Relaxed structures from a DFT study of N on P's site next to interstitial H in InP (F-43m)

They can include metastable forms and reference structures, such as a clean host or a free molecule. Learned potentials proposed many of the starting structures, and made any amorphous part.

A periodic cell (HIn128NP127, net moment 1 μB), relaxed in DD-r2SCAN (10.3% exact exchange):
257
Lattice="-11.784 11.784 11.784 11.784 -11.784 11.784 11.784 11.784 -11.784" pbc="T T T"
P 7.365 7.366 -7.365
P 10.31 10.314 -7.366
P 7.369 13.257 -7.365
In 5.892 5.891 -5.892
In 11.781 5.895 -5.896
In 8.837 8.842 -5.892
In 14.722 8.838 -5.896
In 5.896 11.786 -5.889
P 7.363 4.42 -4.418
P 13.258 4.423 -4.424
P 4.422 7.361 -4.414
P 10.31 7.368 -4.42
P 7.375 10.322 -4.414
P 4.42 13.257 -4.416
In 11.777 2.957 -2.952
In 14.736 5.894 -2.953
In 5.885 2.949 -2.947
In 8.835 5.898 -2.947
In 5.895 8.845 -2.946
In 11.783 8.842 -2.947
In 2.946 11.785 -2.942
In 8.855 11.804 -2.948
In 5.891 14.731 -2.942
In 2.946 17.672 -2.939
P 13.239 1.501 -1.455
P 4.413 4.419 -1.472
P 10.31 4.426 -1.477
P 16.207 4.423 -1.474
P 1.471 7.363 -1.469
P 7.364 7.37 -1.472
P 13.268 7.371 -1.484
P 4.42 10.312 -1.469
P 10.313 10.32 -1.473
P 1.472 13.254 -1.464
P 7.365 13.258 -1.47
P 4.414 16.192 -1.461
In 11.776 0.007 0.007
In 17.675 0.005 0.005
In 2.938 2.947 0.001
In 8.842 2.942 -0.013
In 20.62 2.94 -0.004
In 14.736 2.957 0.007
In 0.001 5.89 0.007
In 5.893 5.891 -0.002
In 11.801 5.894 -0.017
In 2.949 8.834 0.002
In 8.836 8.846 0.001
In 0.006 11.777 0.014
In 5.893 11.783 0.007
In 2.947 14.712 0.021
In 5.889 17.672 0.002
In 2.941 20.621 0.001
P 4.409 1.447 1.447
P 10.336 7.374 1.447
P 13.239 -1.455 1.501
P -1.474 1.473 1.473
P 10.306 1.477 1.477
P 16.204 1.478 1.478
P 1.476 4.427 1.485
P 7.373 4.411 1.458
P 13.261 4.426 1.474
P -1.444 7.371 1.503
P 4.421 7.362 1.475
P 1.483 10.301 1.488
P 7.357 10.307 1.485
P 4.413 13.228 1.503
P -1.474 13.257 1.474
P 1.469 16.202 1.474
P 7.364 16.198 1.473
P 4.415 19.148 1.473
P 1.463 22.095 1.47
In 5.885 -2.947 2.949
In 2.938 0.001 2.947
In 8.842 -0.013 2.942
In 20.62 -0.004 2.94
In 0 2.948 2.948
In 5.908 2.902 2.902
In 11.796 2.941 2.942
In 17.679 2.95 2.95
In -2.941 5.894 2.948
In 8.881 5.875 2.902
In 14.731 5.898 2.949
In 11.782 8.846 2.947
In -2.941 11.78 2.948
In 8.836 11.783 2.948
In 0.004 14.724 2.948
In 5.89 14.724 2.948
In 2.941 17.676 2.947
In -0.021 20.62 2.928
In 11.777 -2.952 2.957
In 14.736 0.007 2.957
In 2.961 5.894 2.962
In 0.05 8.824 2.997
In 5.89 8.823 2.962
In 2.959 11.733 2.997
P 7.363 -4.418 4.42
P 13.258 -4.424 4.423
P 4.413 -1.472 4.419
P 10.31 -1.478 4.426
P 16.207 -1.474 4.423
P 1.476 1.484 4.427
P 7.373 1.458 4.411
P 13.261 1.474 4.427
P -1.468 4.424 4.424
P 4.437 4.365 4.366
P 10.326 4.411 4.411
P 16.201 4.42 4.42
P 7.418 7.346 4.366
P -4.42 7.366 4.418
P 13.255 7.37 4.419
P -1.466 10.305 4.423
P 10.299 10.307 4.427
P 1.479 13.249 4.423
P 7.359 13.251 4.424
P -1.474 16.203 4.414
P 4.418 16.203 4.418
P 1.461 19.154 4.408
P 1.549 7.373 4.501
P 4.411 10.235 4.501
In 6.004 5.779 5.779
In 5.892 -5.892 5.891
In 11.781 -5.896 5.895
In 14.736 -2.953 5.894
In 8.835 -2.947 5.898
In 0.001 0.007 5.891
In 5.893 -0.002 5.891
In 11.801 -0.017 5.895
In -2.941 2.948 5.894
In 8.881 2.902 5.875
In 14.731 2.949 5.898
In 2.96 2.962 5.894
In -5.892 5.891 5.892
In 0.01 5.894 5.894
In 11.785 5.891 5.891
In -2.946 8.836 5.894
In 8.822 8.823 5.894
In -0.006 11.789 5.892
In 5.889 11.773 5.894
In 11.776 11.783 5.891
In -2.95 14.734 5.888
In 2.948 14.729 5.893
In 8.835 14.724 5.894
In 2.983 8.8 6.109
H 4.668 7.115 7.115
P 7.418 4.365 7.347
P 7.365 -7.365 7.366
P 4.422 -4.414 7.361
P 10.31 -4.42 7.368
P 1.471 -1.47 7.364
P 7.364 -1.472 7.37
P 13.268 -1.484 7.371
P 10.336 1.447 7.374
P -1.444 1.503 7.371
P 4.421 1.474 7.362
P -4.42 4.418 7.366
P 13.255 4.419 7.37
P 1.549 4.501 7.373
P -1.47 7.368 7.368
P 10.309 7.362 7.362
P 16.198 7.361 7.361
P 7.283 10.235 7.373
P -4.423 10.31 7.36
P 1.443 10.34 7.409
P 13.253 10.312 7.364
P 10.28 13.228 7.371
P -1.478 13.262 7.364
P 4.415 13.254 7.368
N 4.072 7.711 7.711
In 8.837 -5.892 8.842
In 14.722 -5.896 8.838
In 5.895 -2.946 8.845
In 11.783 -2.947 8.842
In 2.949 0.002 8.834
In 8.836 0.001 8.846
In 11.783 2.947 8.846
In 0.05 2.996 8.825
In 5.89 2.962 8.823
In -2.946 5.893 8.836
In 8.822 5.894 8.823
In 2.983 6.108 8.8
In -5.894 8.831 8.831
In 5.675 8.8 8.8
In 11.781 8.834 8.834
In 8.787 11.733 8.825
In -2.958 11.791 8.832
In 5.89 14.729 8.836
In -0.036 8.862 8.862
In 2.921 11.819 8.862
P 4.411 4.501 10.235
P 7.283 7.373 10.235
P 10.31 -7.366 10.314
P 7.375 -4.414 10.323
P 4.42 -1.47 10.312
P 10.313 -1.473 10.32
P 1.483 1.488 10.301
P 7.357 1.484 10.307
P -1.466 4.423 10.305
P 10.299 4.426 10.307
P -4.423 7.36 10.31
P 1.443 7.409 10.34
P 13.253 7.363 10.312
P -7.371 10.3 10.3
P -1.501 10.328 10.329
P 4.375 10.34 10.34
P 10.295 10.301 10.301
P 7.361 13.249 10.305
P -4.427 13.258 10.307
In 2.959 2.997 11.733
In 8.787 8.824 11.733
In 5.896 -5.889 11.786
In 2.946 -2.942 11.785
In 8.855 -2.948 11.805
In 0.006 0.014 11.778
In 5.893 0.007 11.783
In -2.941 2.948 11.78
In 8.836 2.948 11.783
In -0.006 5.892 11.789
In 5.889 5.894 11.773
In 11.776 5.89 11.783
In -2.958 8.832 11.791
In 2.921 8.862 11.82
In -5.895 11.767 11.767
In 11.769 11.777 11.778
P 4.413 1.503 13.228
P 1.479 4.423 13.249
P 10.28 7.37 13.228
P 7.361 10.305 13.249
P 7.369 -7.365 13.257
P 4.42 -4.416 13.257
P 1.472 -1.464 13.254
P 7.365 -1.47 13.258
P -1.474 1.474 13.257
P 7.359 4.424 13.251
P -1.478 7.363 13.262
P 4.415 7.368 13.254
P -4.427 10.306 13.258
In 5.891 -2.942 14.731
In 2.947 0.021 14.712
In 0.004 2.948 14.724
In 5.889 2.948 14.724
In -2.95 5.888 14.734
In 2.948 5.893 14.729
In 8.835 5.894 14.724
In 5.89 8.836 14.729
P 4.414 -1.462 16.192
P 1.469 1.474 16.202
P 7.364 1.473 16.198
P -1.474 4.414 16.203
P 4.418 4.418 16.203
In 2.946 -2.939 17.672
In 5.889 0.002 17.672
In 2.941 2.947 17.676
P 4.415 1.473 19.148
P 1.461 4.408 19.154
In 2.941 0.001 20.621
In -0.021 2.928 20.62
P 1.463 1.47 22.095

A periodic cell (HIn128NP127, charge +1), relaxed in r2SCAN:
257
Lattice="-11.8135 11.8135 11.8135 11.8135 -11.8135 11.8135 11.8135 11.8135 -11.8135" pbc="T T T"
P 10.334 13.291 -10.336
P 7.383 7.385 -7.381
P 10.334 10.341 -7.385
P 7.386 13.29 -7.384
In 5.907 5.905 -5.906
In 11.811 5.909 -5.91
In 8.858 8.865 -5.906
In 14.758 8.855 -5.908
In 5.91 11.815 -5.904
In 5.906 17.719 -5.908
P 13.289 4.434 -4.432
P 4.432 7.381 -4.427
P 10.336 7.386 -4.432
P 7.394 10.349 -4.426
P 13.285 10.336 -4.432
P 4.432 13.291 -4.427
P 7.381 16.243 -4.428
In 11.807 2.962 -2.959
In 17.717 2.956 -2.955
In 8.858 5.911 -2.959
In 14.77 5.908 -2.957
In 5.908 8.869 -2.958
In 11.809 8.861 -2.953
In 2.953 11.818 -2.952
In 8.875 11.835 -2.955
In 5.905 14.768 -2.949
In 2.958 17.719 -2.945
P 7.376 1.479 -1.48
P 13.274 1.5 -1.461
P 4.424 4.429 -1.481
P 10.334 4.436 -1.48
P 16.245 4.434 -1.476
P 7.383 7.389 -1.481
P 13.296 7.389 -1.483
P 4.431 10.342 -1.477
P 10.339 10.347 -1.477
P 1.476 13.287 -1.467
P 7.385 13.293 -1.473
P 4.425 16.233 -1.464
P 1.477 19.195 -1.472
In 11.807 0.006 0.006
In 8.865 2.948 -0.012
In 20.669 2.949 -0.003
In 2.942 2.96 -0.007
In 14.772 2.962 0.006
In -0.005 5.908 0.004
In 5.909 5.904 -0.017
In 11.828 5.904 -0.015
In 2.946 8.867 -0.012
In 8.853 8.871 -0.007
In 0.003 11.81 0.013
In 5.905 11.818 0.004
In 2.954 14.751 0.021
In -0.004 17.722 0.004
In 5.904 17.717 0.002
P 7.376 -1.48 1.48
P 13.274 -1.461 1.5
P 4.41 1.453 1.453
P 10.332 1.481 1.481
P 16.244 1.473 1.473
P 1.476 4.435 1.487
P 7.385 4.428 1.467
P 13.293 4.437 1.479
P -1.45 7.389 1.508
P 4.43 7.383 1.459
P 10.36 7.403 1.453
P 1.484 10.328 1.491
P 7.378 10.337 1.487
P -1.478 13.29 1.479
P 4.424 13.263 1.508
P 1.472 16.242 1.479
P 7.383 16.241 1.477
P 4.427 19.194 1.478
P 1.466 22.15 1.474
In 8.865 -0.012 2.948
In 20.669 -0.003 2.949
In 5.919 2.895 2.895
In 11.825 2.948 2.948
In 2.943 5.942 2.939
In 8.918 5.894 2.895
In 5.871 8.87 2.938
In -0.022 20.672 2.938
In 11.807 -2.959 2.962
In 17.717 -2.955 2.957
In 2.942 -0.007 2.96
In 14.772 0.006 2.962
In -0.007 2.956 2.956
In 17.722 2.952 2.952
In -2.954 5.91 2.955
In 14.772 5.911 2.955
In 0.042 8.855 3.001
In 11.82 8.871 2.96
In -2.949 11.811 2.957
In 2.958 11.771 3.001
In 8.857 11.82 2.956
In 0.002 14.762 2.957
In 5.903 14.767 2.955
In -2.955 17.723 2.953
In 2.948 17.721 2.955
P 13.289 -4.432 4.434
P 4.424 -1.481 4.43
P 10.334 -1.48 4.437
P 16.245 -1.476 4.434
P 1.476 1.487 4.435
P 7.385 1.467 4.428
P 13.293 1.479 4.437
P -1.478 4.434 4.434
P 4.401 4.383 4.383
P 10.346 4.428 4.428
P 16.244 4.428 4.428
P 7.43 7.413 4.383
P 13.294 7.389 4.43
P -1.471 10.331 4.438
P 10.326 10.337 4.435
P 1.482 13.284 4.438
P 7.379 13.29 4.434
P -1.477 16.243 4.427
P 4.428 16.246 4.43
P 1.464 19.201 4.419
P 1.545 7.39 4.512
P 4.422 10.268 4.512
In 6.277 5.536 5.536
In 5.907 -5.906 5.906
In 11.811 -5.91 5.909
In 8.858 -2.959 5.911
In 14.77 -2.957 5.908
In -0.005 0.004 5.909
In 5.909 -0.017 5.904
In 11.828 -0.015 5.904
In 2.943 2.938 5.942
In 8.918 2.895 5.894
In -2.954 2.955 5.91
In 14.772 2.955 5.911
In -0.002 5.906 5.907
In 11.83 5.904 5.904
In -2.957 8.858 5.909
In 8.875 8.87 5.942
In 0.006 11.807 5.908
In 5.906 11.814 5.907
In -2.952 14.765 5.904
In 2.955 14.77 5.909
In 3.005 8.807 6.107
H 4.769 7.044 7.044
P 7.383 -7.381 7.385
P 4.432 -4.427 7.381
P 10.336 -4.433 7.386
P 7.383 -1.481 7.389
P 13.296 -1.483 7.389
P -1.45 1.508 7.389
P 4.43 1.459 7.383
P 10.36 1.453 7.403
P 7.43 4.383 7.413
P 13.294 4.429 7.389
P 1.545 4.512 7.391
P -1.476 7.386 7.386
P 10.354 7.383 7.383
P 16.24 7.381 7.381
P -4.435 10.337 7.381
P 1.469 10.344 7.426
P 7.301 10.268 7.391
P -1.473 13.286 7.382
P 4.427 13.289 7.386
P 10.305 13.263 7.389
P -4.429 16.242 7.383
N 4.177 7.636 7.636
In 3.005 6.107 8.808
In 5.706 8.807 8.808
In 8.858 -5.906 8.865
In 14.758 -5.908 8.855
In 5.908 -2.958 8.869
In 11.809 -2.953 8.861
In 2.946 -0.012 8.867
In 8.853 -0.007 8.872
In 5.871 2.938 8.87
In 0.042 3.001 8.855
In 11.82 2.96 8.872
In -2.957 5.909 8.858
In 8.875 5.942 8.87
In -5.909 8.856 8.856
In -0.036 8.881 8.881
In 11.825 8.867 8.867
In -8.862 11.818 8.86
In -2.963 11.819 8.854
In 2.932 11.849 8.881
In 8.812 11.771 8.855
In -5.911 14.768 8.854
P 10.334 -7.385 10.341
P 7.394 -4.426 10.349
P 13.285 -4.432 10.336
P 4.431 -1.477 10.342
P 10.339 -1.477 10.347
P 1.484 1.491 10.329
P 7.378 1.487 10.337
P -1.471 4.437 10.331
P 10.326 4.435 10.337
P 4.422 4.512 10.268
P -4.435 7.381 10.337
P 1.469 7.426 10.344
P 7.301 7.39 10.268
P -7.39 10.33 10.331
P 4.387 10.344 10.344
P 10.322 10.328 10.329
P 7.375 13.284 10.331
P -1.501 10.352 10.352
In 5.91 -5.905 11.815
In 2.953 -2.952 11.818
In 8.875 -2.955 11.835
In 0.003 0.013 11.81
In 5.904 0.004 11.818
In -2.949 2.957 11.811
In 2.958 3.001 11.771
In 8.857 2.956 11.82
In 0.006 5.908 11.808
In 5.906 5.907 11.815
In -8.862 8.86 11.818
In -2.963 8.854 11.819
In 2.932 8.881 11.849
In 8.812 8.855 11.771
In -5.905 11.798 11.798
In 5.905 11.807 11.808
In 11.8 11.81 11.81
P 7.386 -7.384 13.29
P 4.432 -4.428 13.291
P 1.476 -1.467 13.288
P 7.385 -1.473 13.293
P -1.478 1.479 13.291
P 4.424 1.508 13.263
P 1.482 4.437 13.284
P 7.379 4.434 13.291
P -1.473 7.382 13.286
P 4.427 7.386 13.289
P 10.305 7.389 13.263
P 7.376 10.331 13.284
In 5.905 -2.949 14.768
In 2.954 0.021 14.752
In 0.002 2.957 14.762
In 5.903 2.955 14.767
In -2.952 5.904 14.765
In 2.955 5.909 14.77
In -5.911 8.854 14.768
P 7.381 -4.428 16.244
P 4.425 -1.464 16.233
P 1.472 1.479 16.242
P 7.383 1.477 16.241
P -1.477 4.427 16.243
P 4.428 4.43 16.246
P -4.429 7.383 16.242
In 2.958 -2.945 17.719
In -0.004 0.004 17.722
In 5.904 0.002 17.717
In -2.955 2.953 17.724
In 2.948 2.955 17.721
P 1.477 -1.472 19.195
P 4.427 1.477 19.194
P 1.464 4.419 19.201
In -0.022 2.938 20.672
P 1.466 1.474 22.15

A periodic cell (HIn128NP127, net moment 1 μB), relaxed in r2SCAN:
257
Lattice="-11.8135 11.8135 11.8135 11.8135 -11.8135 11.8135 11.8135 11.8135 -11.8135" pbc="T T T"
P 7.384 7.384 -7.383
P 10.335 10.34 -7.384
P 7.388 13.29 -7.383
In 5.907 5.906 -5.907
In 11.811 5.909 -5.91
In 8.859 8.864 -5.906
In 14.759 8.86 -5.91
In 5.91 11.816 -5.904
P 7.382 4.431 -4.429
P 13.291 4.434 -4.435
P 4.433 7.38 -4.425
P 10.336 7.386 -4.431
P 7.393 10.348 -4.425
P 4.431 13.29 -4.427
In 5.9 2.956 -2.955
In 11.806 2.964 -2.959
In 8.857 5.913 -2.955
In 14.773 5.908 -2.96
In 5.91 8.867 -2.953
In 11.812 8.864 -2.954
In 8.877 11.834 -2.955
In 2.954 11.814 -2.949
In 5.906 14.768 -2.949
In 2.953 17.717 -2.946
P 13.273 1.504 -1.459
P 4.424 4.43 -1.475
P 10.336 4.437 -1.481
P 16.248 4.434 -1.478
P 1.475 7.382 -1.473
P 7.383 7.388 -1.475
P 13.301 7.389 -1.488
P 4.431 10.338 -1.473
P 10.339 10.346 -1.476
P 1.476 13.287 -1.467
P 7.384 13.291 -1.473
P 4.425 16.233 -1.465
In 11.806 0.007 0.007
In 17.719 0.004 0.005
In 8.864 2.949 -0.013
In 20.671 2.948 -0.004
In 2.945 2.955 0.001
In 14.772 2.964 0.007
In 0 5.905 0.007
In 5.908 5.905 -0.002
In 11.83 5.909 -0.017
In 2.956 8.857 0.002
In 8.858 8.868 0.001
In 0.006 11.807 0.014
In 5.908 11.812 0.007
In 2.955 14.75 0.021
In 5.904 17.716 0.002
In 2.949 20.673 0.001
P 13.273 -1.46 1.504
P -1.478 1.477 1.477
P 4.42 1.451 1.451
P 10.332 1.481 1.481
P 16.244 1.481 1.481
P 1.48 4.437 1.488
P 7.391 4.422 1.462
P 13.294 4.437 1.477
P -1.449 7.389 1.507
P 4.432 7.381 1.478
P 10.362 7.393 1.451
P 1.486 10.327 1.492
P 7.375 10.333 1.488
P -1.477 13.29 1.478
P 4.424 13.262 1.507
P 1.473 16.243 1.478
P 7.383 16.239 1.477
P 4.426 19.196 1.477
P 1.467 22.15 1.474
In 8.864 -0.013 2.949
In 20.671 -0.004 2.948
In 5.922 2.91 2.91
In 11.826 2.949 2.949
In 8.903 5.891 2.91
In -0.021 20.672 2.936
In 5.9 -2.955 2.956
In 11.806 -2.96 2.965
In 2.945 0.001 2.955
In 14.772 0.007 2.965
In 0 2.955 2.955
In 17.723 2.957 2.957
In -2.949 5.909 2.955
In 2.967 5.909 2.968
In 14.768 5.913 2.956
In 0.05 8.847 3.003
In 5.904 8.846 2.968
In 11.812 8.868 2.955
In -2.948 11.809 2.955
In 2.966 11.763 3.003
In 8.858 11.813 2.955
In 0.004 14.761 2.955
In 5.904 14.761 2.955
In 2.949 17.72 2.954
P 7.382 -4.429 4.431
P 13.291 -4.435 4.434
P 4.424 -1.476 4.43
P 10.336 -1.481 4.437
P 16.248 -1.478 4.434
P 1.48 1.488 4.438
P 7.391 1.462 4.422
P 13.294 1.477 4.437
P -1.472 4.435 4.435
P 4.446 4.378 4.378
P 10.351 4.422 4.422
P 16.242 4.431 4.431
P -4.431 7.384 4.43
P 7.435 7.367 4.378
P 13.288 7.388 4.43
P -1.469 10.33 4.434
P 10.325 10.333 4.438
P 1.482 13.282 4.434
P 7.378 13.285 4.435
P -1.477 16.244 4.426
P 4.429 16.244 4.43
P 1.465 19.202 4.42
P 1.551 7.391 4.511
P 4.422 10.262 4.511
In 6.019 5.794 5.794
In 5.907 -5.907 5.906
In 11.811 -5.911 5.909
In 8.857 -2.955 5.913
In 14.773 -2.96 5.909
In 0 0.007 5.906
In 5.908 -0.002 5.906
In 11.83 -0.017 5.909
In 8.903 2.91 5.891
In -2.949 2.955 5.909
In 2.967 2.968 5.91
In 14.768 2.956 5.913
In -5.907 5.906 5.906
In 0.01 5.909 5.909
In 11.815 5.905 5.906
In 8.845 8.846 5.91
In -2.953 8.858 5.908
In -0.005 11.818 5.907
In 5.904 11.803 5.909
In 11.806 11.812 5.906
In -2.957 14.77 5.903
In 2.955 14.766 5.908
In 8.858 14.761 5.909
In 2.992 8.821 6.121
H 4.685 7.127 7.127
P 7.384 -7.383 7.384
P 4.433 -4.425 7.38
P 10.336 -4.431 7.387
P 1.475 -1.473 7.382
P 7.383 -1.476 7.389
P 13.301 -1.488 7.389
P -1.449 1.507 7.389
P 4.432 1.478 7.381
P 10.362 1.451 7.393
P -4.431 4.429 7.384
P 7.435 4.378 7.367
P 13.288 4.43 7.389
P 1.551 4.511 7.391
P -1.474 7.386 7.387
P 10.335 7.381 7.381
P 16.238 7.38 7.38
P -4.434 10.336 7.379
P 7.302 10.262 7.391
P 13.286 10.338 7.382
P 1.448 10.365 7.426
P -1.482 13.295 7.382
P 4.426 13.287 7.387
P 10.306 13.262 7.389
N 4.087 7.725 7.726
In 0.05 3.003 8.847
In 5.904 2.968 8.846
In 8.845 5.909 8.846
In 2.992 6.121 8.821
In 5.692 8.821 8.821
In 8.81 11.763 8.847
In 8.859 -5.907 8.864
In 14.759 -5.91 8.86
In 5.91 -2.953 8.867
In 11.812 -2.954 8.865
In 2.956 0.002 8.857
In 8.858 0.001 8.868
In 11.812 2.955 8.868
In -2.953 5.908 8.858
In -5.909 8.853 8.853
In -0.035 8.884 8.884
In 11.811 8.857 8.857
In -2.965 11.82 8.854
In 2.929 11.848 8.884
In 5.905 14.766 8.858
P 10.335 -7.384 10.34
P 7.393 -4.425 10.348
P 4.431 -1.473 10.338
P 10.339 -1.477 10.346
P 1.486 1.492 10.327
P 7.375 1.488 10.333
P -1.469 4.434 10.331
P 10.325 4.437 10.333
P 4.422 4.511 10.262
P -4.434 7.379 10.336
P 7.302 7.391 10.262
P 13.286 7.382 10.338
P -7.39 10.325 10.326
P 10.321 10.327 10.327
P -4.438 13.291 10.333
P 7.379 13.282 10.331
P 1.448 7.426 10.365
P -1.504 10.354 10.354
P 4.387 10.365 10.365
In 5.91 -5.904 11.816
In 8.877 -2.955 11.834
In 2.954 -2.949 11.815
In 0.006 0.014 11.807
In 5.908 0.007 11.813
In -2.948 2.955 11.809
In 2.966 3.003 11.763
In 8.858 2.955 11.813
In -0.005 5.907 11.818
In 5.904 5.909 11.803
In 11.806 5.905 11.813
In 8.81 8.847 11.763
In -2.965 8.854 11.82
In 2.929 8.884 11.848
In -5.91 11.796 11.797
In 11.799 11.807 11.807
P 7.388 -7.383 13.291
P 4.431 -4.427 13.291
P 1.476 -1.468 13.287
P 7.384 -1.473 13.291
P -1.477 1.478 13.29
P 4.424 1.507 13.262
P 1.482 4.434 13.283
P 7.378 4.435 13.285
P -1.482 7.382 13.295
P 4.426 7.386 13.287
P 10.306 7.389 13.262
P -4.438 10.332 13.291
P 7.379 10.33 13.283
In 2.955 0.021 14.75
In 5.906 -2.949 14.768
In 0.004 2.955 14.761
In 5.904 2.955 14.762
In -2.957 5.903 14.771
In 2.955 5.908 14.766
In 8.858 5.909 14.762
In 5.905 8.858 14.766
P 4.425 -1.465 16.233
P 1.473 1.478 16.243
P 7.383 1.477 16.239
P -1.477 4.425 16.244
P 4.429 4.429 16.244
In 2.953 -2.946 17.717
In 5.904 0.002 17.716
In 2.949 2.954 17.72
P 4.426 1.477 19.196
P 1.465 4.42 19.202
In 2.949 0.001 20.673
In -0.021 2.936 20.672
P 1.467 1.474 22.151
